Relaxed structures from a DFT study of a vacancy of S in free-standing monolayer 2H-MoS2

They can include metastable forms and reference structures, such as a clean host or a free molecule. Learned potentials proposed many of the starting structures, and made any amorphous part.

A slab (Mo81S161, charge -1, net moment 1 μB), relaxed in r2SCAN+rVV10:
242
Lattice="28.5506 0 0 -14.2753 24.7256 0 0 0 19" pbc="T T F"
S 0 1.846 7.857
S 3.202 1.833 7.9
S 25.349 1.833 7.902
S -1.593 4.584 7.921
S 1.592 4.584 7.919
S -12.711 23.816 7.935
S 12.71 23.816 7.935
S 6.357 1.83 7.981
S 9.522 1.83 8.01
S 12.691 1.831 8.021
S 15.86 1.831 8.022
S 19.029 1.83 8.011
S 22.194 1.831 7.983
S 4.765 4.581 7.979
S 7.934 4.579 8.007
S 11.104 4.579 8.022
S 14.276 4.579 8.027
S 17.447 4.579 8.023
S 20.617 4.579 8.009
S 23.786 4.58 7.981
S -3.174 7.325 7.992
S 0 7.328 7.979
S 3.173 7.326 7.991
S 6.344 7.327 8.011
S 9.517 7.327 8.024
S 12.689 7.328 8.03
S 15.862 7.327 8.03
S 19.034 7.327 8.025
S 22.206 7.327 8.013
S -4.757 10.072 8.02
S -1.586 10.074 8.01
S 1.586 10.075 8.01
S 4.757 10.072 8.019
S 7.93 10.074 8.027
S 11.103 10.076 8.032
S 14.275 10.076 8.033
S 17.448 10.075 8.032
S 20.621 10.074 8.028
S -6.344 12.82 8.029
S -3.172 12.82 8.025
S 0 12.82 8.022
S 3.172 12.82 8.024
S 6.345 12.82 8.029
S 9.517 12.823 8.032
S 12.689 12.825 8.033
S 15.861 12.825 8.033
S 19.034 12.823 8.032
S -7.932 15.569 8.029
S -4.759 15.566 8.028
S -1.586 15.566 8.026
S 1.586 15.566 8.026
S 4.759 15.566 8.027
S 7.932 15.57 8.029
S 11.105 15.573 8.03
S 14.275 15.575 8.031
S 17.446 15.573 8.03
S -9.521 18.319 8.02
S -6.344 18.312 8.021
S -3.171 18.311 8.024
S 0 18.312 8.025
S 3.171 18.312 8.024
S 6.344 18.313 8.021
S 9.521 18.319 8.02
S 12.691 18.323 8.02
S 15.86 18.323 8.02
S -11.111 21.068 7.996
S -7.927 21.057 8.003
S -4.754 21.058 8.014
S -1.584 21.059 8.021
S 1.585 21.059 8.021
S 4.754 21.058 8.015
S 7.927 21.057 8.004
S 11.11 21.068 7.996
S 14.275 21.07 7.997
S -9.505 23.801 7.967
S -6.335 23.805 7.998
S -3.168 23.807 8.015
S 0 23.807 8.021
S 3.168 23.807 8.016
S 6.335 23.805 7.999
S 9.505 23.801 7.968
Mo 1.591 2.695 9.402
Mo 26.96 2.695 9.404
Mo 3.159 0.016 9.484
Mo 6.341 0.001 9.536
Mo 22.21 0.001 9.538
Mo 25.392 0.016 9.486
Mo 0 0.091 9.45
Mo 4.747 2.738 9.516
Mo 23.803 2.738 9.518
Mo -3.161 5.473 9.521
Mo 0 5.461 9.496
Mo 3.161 5.473 9.519
Mo -1.583 8.228 9.549
Mo 1.583 8.228 9.548
Mo -12.7 22.011 9.535
Mo -9.521 21.987 9.543
Mo 9.521 21.987 9.544
Mo 12.7 22.011 9.536
Mo 9.515 -0.002 9.564
Mo 12.689 -0.002 9.575
Mo 15.862 -0.002 9.576
Mo 19.035 -0.002 9.565
Mo 7.925 2.743 9.556
Mo 11.101 2.745 9.574
Mo 14.275 2.745 9.579
Mo 17.45 2.745 9.575
Mo 20.626 2.743 9.558
Mo 6.338 5.487 9.554
Mo 9.512 5.491 9.574
Mo 12.688 5.493 9.582
Mo 15.863 5.493 9.582
Mo 19.038 5.491 9.575
Mo 22.213 5.487 9.556
Mo -4.75 8.231 9.565
Mo 4.75 8.231 9.564
Mo 7.925 8.238 9.576
Mo 11.1 8.241 9.584
Mo 14.275 8.242 9.587
Mo 17.45 8.241 9.585
Mo 20.625 8.238 9.578
Mo -6.34 10.985 9.581
Mo -3.169 10.983 9.574
Mo 0 10.982 9.57
Mo 3.169 10.983 9.574
Mo 6.341 10.985 9.581
Mo 9.514 10.989 9.586
Mo 12.688 10.992 9.588
Mo 15.862 10.992 9.588
Mo 19.036 10.989 9.586
Mo -7.93 13.738 9.586
Mo -4.757 13.734 9.583
Mo -1.585 13.733 9.58
Mo 1.585 13.733 9.58
Mo 4.757 13.734 9.583
Mo 7.93 13.738 9.585
Mo 11.103 13.742 9.587
Mo 14.275 13.744 9.588
Mo 17.448 13.742 9.587
Mo -9.518 16.492 9.582
Mo -6.345 16.485 9.582
Mo -3.172 16.482 9.582
Mo 0 16.481 9.582
Mo 3.172 16.482 9.582
Mo 6.345 16.485 9.582
Mo 9.519 16.492 9.582
Mo 12.69 16.496 9.583
Mo 15.861 16.496 9.583
Mo -11.107 19.249 9.568
Mo -7.932 19.236 9.57
Mo -4.759 19.231 9.575
Mo -1.586 19.229 9.579
Mo 1.586 19.229 9.579
Mo 4.759 19.231 9.576
Mo 7.932 19.236 9.571
Mo 11.107 19.249 9.569
Mo 14.275 19.251 9.569
Mo -6.346 21.979 9.56
Mo -3.172 21.977 9.573
Mo 0 21.976 9.577
Mo 3.172 21.977 9.573
Mo 6.346 21.979 9.561
S 3.093 1.82 11.042
S 25.458 1.82 11.043
S -1.546 4.469 11.025
S 1.547 4.469 11.024
S -12.731 23.919 11.046
S 12.731 23.919 11.047
S 6.315 1.827 11.094
S 9.504 1.828 11.12
S 12.685 1.829 11.132
S 15.865 1.829 11.132
S 19.046 1.828 11.121
S 22.235 1.827 11.096
S 4.731 4.556 11.086
S 7.915 4.569 11.117
S 11.096 4.574 11.132
S 14.275 4.575 11.136
S 17.455 4.574 11.133
S 20.636 4.569 11.119
S 23.819 4.556 11.088
S -3.153 7.287 11.102
S 0 7.274 11.083
S 3.153 7.287 11.101
S 6.33 7.31 11.12
S 9.508 7.319 11.133
S 12.686 7.323 11.139
S 15.864 7.323 11.14
S 19.042 7.32 11.134
S 22.221 7.311 11.122
S -1.581 10.049 11.119
S 1.582 10.049 11.119
S -4.749 10.058 11.129
S 4.749 10.057 11.128
S 7.924 10.067 11.136
S 11.1 10.072 11.141
S 14.275 10.074 11.143
S 17.451 10.072 11.142
S 20.627 10.067 11.137
S -6.341 12.817 11.138
S -3.169 12.812 11.134
S 0 12.809 11.132
S 3.169 12.811 11.134
S 6.341 12.817 11.138
S 9.515 12.823 11.141
S 12.689 12.826 11.143
S 15.862 12.826 11.143
S 19.036 12.823 11.142
S -7.932 15.574 11.138
S -4.758 15.568 11.137
S -1.586 15.564 11.137
S 1.586 15.564 11.137
S 4.758 15.568 11.137
S 7.932 15.574 11.138
S 11.104 15.58 11.139
S 14.275 15.582 11.14
S 17.447 15.58 11.139
S -9.523 18.333 11.128
S -6.348 18.323 11.131
S -3.174 18.316 11.134
S 0 18.314 11.135
S 3.174 18.316 11.134
S 6.348 18.322 11.131
S 9.523 18.333 11.129
S 12.691 18.34 11.129
S 15.86 18.34 11.129
S -11.118 21.105 11.105
S -7.942 21.078 11.113
S -4.765 21.067 11.125
S -1.588 21.063 11.132
S 1.588 21.063 11.132
S 4.765 21.067 11.125
S 7.942 21.078 11.114
S 11.118 21.104 11.106
S 14.276 21.108 11.105
S -9.548 23.833 11.073
S -6.36 23.815 11.109
S -3.179 23.809 11.126
S 0 23.808 11.132
S 3.178 23.809 11.127
S 6.36 23.815 11.11
S 9.548 23.832 11.074
